Relaxed crystal structures

Rb3UTe4 (P2/c), relaxed in r2SCAN+rVV10:
{"group": "P2/c", "cell": {"a": 8.9, "b": 9.986, "c": 8.038, "beta": 109.46}, "sites": [["Rb", "2e", 0, 0.1096, 0.25], ["Rb", "2e", 0, 0.6064, 0.25], ["Rb", "2f", 0.5, 0.3891, 0.25], ["U", "2f", 0.5, 0.8806, 0.25], ["Te", "4g", 0.2789, 0.3235, 0.5411], ["Te", "4g", 0.3097, 0.1019, 0.002]]}

HgPd3Te4 (P-3m1), relaxed in r2SCAN+rVV10:
{"group": "P-3m1", "cell": {"a": 4.082, "c": 13.268}, "sites": [["Hg", "1a", 0, 0, 0], ["Pd", "1b", 0, 0, 0.5], ["Pd", "2c", 0, 0, 0.2794], ["Te", "2d", "1/3", "2/3", 0.1749], ["Te", "2d", "2/3", "1/3", 0.3868]]}

HgPd3Te4 (C2/m), relaxed in r2SCAN+rVV10:
{"group": "I2/m", "cell": {"a": 9.323, "b": 3.938, "c": 11.229, "beta": 100.01}, "sites": [["Pd", "2b", 0, -0.5, 0], ["Hg", "2c", 0.5, 0.5, 0], ["Pd", "4i", 1.2081, 0, 0.3667], ["Te", "4i", 0.4492, 0, 0.2525], ["Te", "4i", 0.1962, 0, 0.9617]]}

CdPd3Te4 (C2/m), relaxed in r2SCAN+rVV10:
{"group": "I2/m", "cell": {"a": 7.424, "b": 4.302, "c": 11.475, "beta": 89.44}, "sites": [["Pd", "2a", 0, 0, 0], ["Cd", "2c", 0.5, 0.5, 0], ["Pd", "4i", 1.0028, 0, 0.2587], ["Te", "4i", 0.3491, 0, 0.3638], ["Te", "4i", 0.3127, 0, 0.8727]]}

CuAu3Te4 (C2/m), relaxed in r2SCAN+rVV10:
{"group": "I2/m", "cell": {"a": 7.656, "b": 4.385, "c": 11.164, "beta": 89.61}, "sites": [["Au", "2a", 0, 0, 0], ["Cu", "2c", 0.5, 0.5, 0], ["Au", "4i", 0.9974, 0, 0.2575], ["Te", "4i", 0.3289, 0, 0.378], ["Te", "4i", 0.3385, 0, 0.8834]]}

CuAu3Te4 (P-43m), relaxed in r2SCAN+rVV10:
{"group": "P-43m", "cell": {"a": 6.075}, "sites": [["Cu", "1a", 0, 0, 0], ["Au", "3c", 0, 0.5, 0.5], ["Te", "4e", 0.2369, 0.2369, 0.2369]]}

Cu3ZnTe4 (I-42m), relaxed in r2SCAN+rVV10:
{"group": "I-42m", "cell": {"a": 5.876, "c": 11.735}, "sites": [["Zn", "2a", 0, 0, 0], ["Cu", "2b", 0, 0, 0.5], ["Cu", "4d", 0, 0.5, 0.25], ["Te", "8i", 0.257, 0.257, 0.1282]]}

Cu3BeTe4 (I-42m), relaxed in r2SCAN+rVV10:
{"group": "I-42m", "cell": {"a": 5.728, "c": 11.664}, "sites": [["Be", "2a", 0, 0, 0], ["Cu", "2b", 0, 0, 0.5], ["Cu", "4d", 0, 0.5, 0.25], ["Te", "8i", 0.2424, 0.2424, 0.1205]]}

Cu3ZnTe4 (P3m1), relaxed in r2SCAN+rVV10:
{"group": "P3m1", "cell": {"a": 4.242, "c": 13.004}, "sites": [["Te", "1a", 0, 0, 0], ["Cu", "1b", "1/3", "2/3", 0.0536], ["Cu", "1a", 0, 0, 0.2202], ["Te", "1b", "1/3", "2/3", 0.2591], ["Zn", "1b", "1/3", "2/3", 0.4659], ["Te", "1c", "2/3", "1/3", 0.5335], ["Cu", "1c", "2/3", "1/3", 0.7311], ["Te", "1a", 0, 0, 0.7837]]}

Cu3ZnTe4 (Cm), relaxed in r2SCAN+rVV10:
{"group": "Cm", "cell": {"a": 7.447, "b": 4.153, "c": 12.845, "beta": 92.22}, "sites": [["Te", "2a", 0, 0, 0], ["Cu", "2a", 0.3408, 0, 0.0666], ["Cu", "2a", 0.8639, 0, 0.193], ["Te", "2a", 0.1999, 0, 0.2532], ["Zn", "2a", 0.2534, 0, 0.4599], ["Te", "2a", 0.5855, 0, 0.5298], ["Cu", "2a", 0.5843, 0, 0.7295], ["Te", "2a", 0.9167, 0, 0.7839]]}

Cu3AsTe4 (Cm), relaxed in r2SCAN+rVV10:
{"group": "Cm", "cell": {"a": 7.448, "b": 4.2, "c": 12.731, "beta": 80.68}, "sites": [["Te", "2a", 0, 0, 0], ["Cu", "2a", 0.3176, 0, 0.0659], ["Cu", "2a", 0.7769, 0, 0.1817], ["Te", "2a", 0.1077, 0, 0.2614], ["As", "2a", 0.3394, 0, 0.4149], ["Te", "2a", 0.6768, 0, 0.5305], ["Cu", "2a", 0.6375, 0, 0.7332], ["Te", "2a", 0.9547, 0, 0.78]]}

Cu3AsTe4 (P-43m), relaxed in r2SCAN+rVV10:
{"group": "P-43m", "cell": {"a": 5.933}, "sites": [["Cu", "3c", 0, 0.5, 0.5], ["As", "1a", 0, 0, 0], ["Te", "4e", 0.2628, 0.2628, 0.2628]]}
